Relaxed point defects in V2N (P-31m)

Each is one defect in a periodic cell, named by the atoms that it adds and removes. Nearby atoms may have rearranged, and its site needn't be the most stable one. Unless it was free, the lattice is the bulk crystal's, which may come from another functional.

Ir in place of one V atom (IrN24V47), relaxed in r2SCAN:
72
Lattice="-9.748 0 0 4.874 -8.442 0 -2.437 4.221 9.0376" pbc="T T T"
N -2.438 -4.221 0.008
N 2.435 -4.221 0.008
N -4.897 0.001 0.02
V -0.825 -7.009 1.135
V 4.059 -7.042 1.103
V -3.241 -5.668 1.095
V 1.62 -5.642 1.11
V -5.665 -4.236 1.108
V -0.789 -4.206 1.107
V -8.115 -2.774 1.095
V -3.253 -2.8 1.109
V -5.698 -1.433 1.134
V -0.814 -1.4 1.106
Ir -8.168 0.001 1.079
V -3.242 -0.001 1.098
N 2.442 -7.037 2.247
N -2.432 -1.405 2.247
N -2.415 -6.969 2.321
N -4.859 -5.642 2.253
N 0.013 -5.619 2.259
N -4.862 -2.824 2.258
N 0.015 -2.8 2.254
N -7.288 -1.473 2.321
V -6.481 -5.648 3.403
V -1.559 -5.608 3.448
V -4.061 -4.228 3.403
V 0.816 -4.213 3.403
V -6.436 -2.833 3.446
V -1.605 -2.794 3.406
V -8.912 -1.43 3.43
V -4.043 -1.423 3.409
V -6.492 0 3.402
V -1.638 0 3.4
V -8.913 1.432 3.431
V -4.042 1.421 3.409
N -2.435 -4.209 4.527
N 2.441 -4.234 4.527
N -4.87 -0.001 4.518
N -0.002 0.002 4.518
V -3.261 -5.635 5.634
V 1.611 -5.647 5.627
V -5.673 -4.225 5.633
V -0.799 -4.218 5.631
V -3.261 -2.795 5.629
V 1.611 -2.81 5.634
V -5.701 -1.426 5.623
V -0.825 -1.414 5.624
V -8.112 -0.004 5.637
V -3.239 0.003 5.631
V -5.706 1.42 5.618
V -0.821 1.42 5.631
N -4.876 -2.808 6.772
N -0.015 -2.803 6.77
N -7.319 -1.406 6.777
N -2.441 -1.401 6.775
N -7.315 1.403 6.777
N -2.445 1.404 6.775
N -9.749 2.806 6.776
N -4.89 2.805 6.767
V -4.047 -4.22 7.888
V 0.72 -4.222 7.903
V -6.5 -2.8 7.914
V -1.636 -2.794 7.932
V -4.061 -1.408 7.921
V 0.812 -1.419 7.924
V -6.521 0.003 7.936
V -1.645 -0.003 7.934
V -8.934 1.41 7.923
V -4.064 1.418 7.921
V -6.51 2.795 7.932
V -1.628 2.799 7.915
N 2.373 -4.222 8.973

Ir in place of one N atom (IrN23V48), relaxed in r2SCAN:
72
Lattice="-9.748 0 0 4.874 -8.442 0 -2.437 4.221 9.0376" pbc="T T T"
Ir -9.747 0.006 0.946
V -5.975 -6.527 0.973
V -1.097 -1.906 0.977
V -7.542 0.001 0.977
V -0.697 -7.003 1.103
V -3.283 -5.69 1.105
V 1.543 -5.543 1.099
V -0.837 -4.332 1.104
V -5.712 -4.104 1.099
V -3.328 -2.894 1.103
V -8.157 -2.748 1.104
V -5.571 -1.437 1.104
V -3.172 0.002 1.105
N -2.373 -7.017 2.274
N 2.396 -6.988 2.274
N -4.887 -5.565 2.274
N 0.005 -5.626 2.341
N -0.01 -2.872 2.275
N -4.871 -2.813 2.341
N -7.249 -1.423 2.275
N -2.478 -1.449 2.274
V -1.626 0.002 3.347
V -8.93 1.413 3.346
V -1.611 -5.659 3.427
V -6.499 -5.619 3.427
V -4.091 -4.228 3.431
V 0.781 -4.212 3.433
V -6.484 -2.779 3.433
V -1.626 -2.822 3.423
V -8.93 -1.409 3.351
V -4.034 -1.43 3.427
V -6.484 0.002 3.423
V -4.034 1.433 3.431
N -7.315 -4.206 4.529
N -2.436 -4.233 4.528
N -9.747 0.007 4.482
N -4.857 -0.002 4.528
V -3.254 -5.651 5.624
V 1.618 -5.636 5.629
V -5.669 -4.215 5.629
V -0.792 -4.224 5.629
V -8.13 -2.794 5.628
V -3.251 -2.797 5.625
V -5.687 -1.422 5.629
V -0.824 -1.42 5.584
V -8.099 0.008 5.584
V -3.221 -0.003 5.624
V -10.568 1.429 5.588
V -5.693 1.421 5.626
N -4.872 -2.823 6.766
N 0.008 -2.803 6.752
N -7.317 -1.404 6.752
N -2.426 -1.407 6.766
N -7.309 1.401 6.766
N -2.435 1.418 6.754
N -9.752 2.822 6.754
N -4.861 2.812 6.766
V -8.984 -1.315 7.846
V -3.959 -4.223 7.855
V 0.782 -4.215 7.913
V -6.482 -2.782 7.913
V -1.573 -2.769 7.926
V -4.04 -1.467 7.929
V -6.556 -0.018 7.926
V -1.681 0.02 7.921
V -4.105 1.321 7.855
V -8.918 1.47 7.921
V -11.352 2.786 7.913
V -6.451 2.769 7.929
N -2.354 -4.22 9.022
N -4.91 -0.068 9.022
N -9.785 0.072 9.019

Cr in place of one V atom (CrN24V47, net moment 1.1 μB), relaxed in r2SCAN:
72
Lattice="-9.748 0 0 4.874 -8.442 0 -2.437 4.221 9.0376" pbc="T T T"
N -7.309 -4.219 0.003
N -2.434 -4.219 0.004
N -9.731 0.002 0.007
N -4.878 0.002 0.007
V -5.689 -7.026 1.112
V -0.823 -7.015 1.113
V -3.251 -5.652 1.106
V 1.618 -5.641 1.11
V -5.668 -4.223 1.11
V -0.793 -4.215 1.11
V -8.125 -2.786 1.107
V -3.255 -2.797 1.11
V -5.697 -1.423 1.113
V -0.814 -1.411 1.113
Cr -8.13 0.002 1.124
V -3.233 0.002 1.109
N -2.442 -7.036 2.257
N 2.44 -7.034 2.258
N -4.867 -5.63 2.258
N 0.003 -5.625 2.258
N -4.871 -2.812 2.257
N 0.007 -2.808 2.259
N -7.316 -1.403 2.257
N -2.434 -1.404 2.258
V -6.487 -5.641 3.407
V -1.608 -5.635 3.411
V -4.074 -4.218 3.408
V 0.8 -4.22 3.41
V -6.482 -2.803 3.411
V -1.612 -2.798 3.407
V -8.921 -1.423 3.416
V -4.051 -1.42 3.409
V -6.508 0.002 3.406
V -1.639 0.002 3.411
V -8.921 1.427 3.416
V -4.051 1.423 3.409
N -7.306 -4.22 4.521
N -2.432 -4.218 4.52
N -9.745 0.002 4.521
N -4.872 0.002 4.519
V -3.252 -5.64 5.629
V 1.622 -5.641 5.632
V -5.664 -4.219 5.627
V -0.791 -4.219 5.63
V -8.126 -2.8 5.633
V -3.252 -2.795 5.628
V -5.692 -1.42 5.629
V -0.816 -1.42 5.631
V -8.104 0 5.632
V -3.231 0.005 5.63
V -10.563 1.423 5.633
V -5.692 1.426 5.627
N -4.869 -2.811 6.776
N 0.004 -2.813 6.781
N -7.306 -1.408 6.783
N -2.433 -1.404 6.778
N -7.307 1.408 6.779
N -2.432 1.411 6.782
N -9.743 2.815 6.777
N -4.87 2.816 6.779
V -4.069 -4.219 7.914
V 0.791 -4.22 7.931
V -6.482 -2.799 7.935
V -1.615 -2.798 7.93
V -8.923 -1.421 7.929
V -4.05 -1.415 7.927
V -6.511 0.005 7.93
V -1.637 -0.001 7.929
V -8.924 1.42 7.928
V -4.049 1.424 7.929
V -11.356 2.803 7.935
V -6.489 2.802 7.93

Cr in place of one N atom (CrN23V48), relaxed in r2SCAN:
72
Lattice="-9.748 0 0 4.874 -8.442 0 -2.437 4.221 9.0376" pbc="T T T"
Cr -9.831 0.153 0.938
V -5.94 -6.589 0.974
V -0.937 -1.786 0.999
V -7.726 -0.078 0.999
V -0.752 -7.024 1.101
V -3.278 -5.688 1.106
V 1.538 -5.573 1.093
V -0.835 -4.3 1.114
V -5.684 -4.114 1.093
V -3.282 -2.857 1.101
V -8.117 -2.818 1.135
V -5.599 -1.423 1.114
V -3.176 -0.002 1.106
N -2.401 -7.056 2.242
N -2.43 -1.445 2.242
N 2.395 -6.987 2.271
N -4.887 -5.564 2.271
N -0.01 -5.637 2.313
N 0.012 -2.873 2.286
N -4.854 -2.806 2.313
N -7.259 -1.443 2.286
V -1.617 0.004 3.333
V -8.936 1.407 3.334
V -1.624 -5.67 3.412
V -6.495 -5.627 3.432
V -4.078 -4.221 3.419
V 0.793 -4.231 3.434
V -6.473 -2.799 3.434
V -1.612 -2.824 3.42
V -8.93 -1.408 3.365
V -4.018 -1.424 3.412
V -6.489 -0.012 3.42
V -4.047 1.425 3.419
N -7.311 -4.213 4.534
N -2.431 -4.234 4.522
N -9.749 0.01 4.485
N -4.859 -0.007 4.522
V -3.252 -5.647 5.625
V 1.616 -5.636 5.633
V -5.668 -4.214 5.633
V -0.79 -4.226 5.632
V -8.132 -2.792 5.625
V -3.251 -2.803 5.628
V -5.686 -1.425 5.632
V -0.826 -1.415 5.587
V -8.102 0.012 5.587
V -3.225 -0.004 5.625
V -10.571 1.434 5.592
V -5.689 1.418 5.628
N -4.872 -2.821 6.773
N 0.002 -2.803 6.752
N -7.314 -1.399 6.752
N -2.428 -1.406 6.768
N -7.309 1.404 6.768
N -2.433 1.421 6.759
N -9.756 2.821 6.759
N -4.862 2.813 6.773
V -8.982 -1.318 7.825
V -3.993 -4.223 7.867
V 0.796 -4.207 7.924
V -6.495 -2.789 7.924
V -1.582 -2.774 7.926
V -4.042 -1.459 7.928
V -6.548 -0.012 7.926
V -1.676 0.025 7.92
V -4.087 1.351 7.867
V -8.925 1.468 7.92
V -11.363 2.804 7.934
V -6.456 2.775 7.928
N -2.375 -4.222 9.026
N -9.767 0.04 9.014
N -4.897 -0.05 9.026
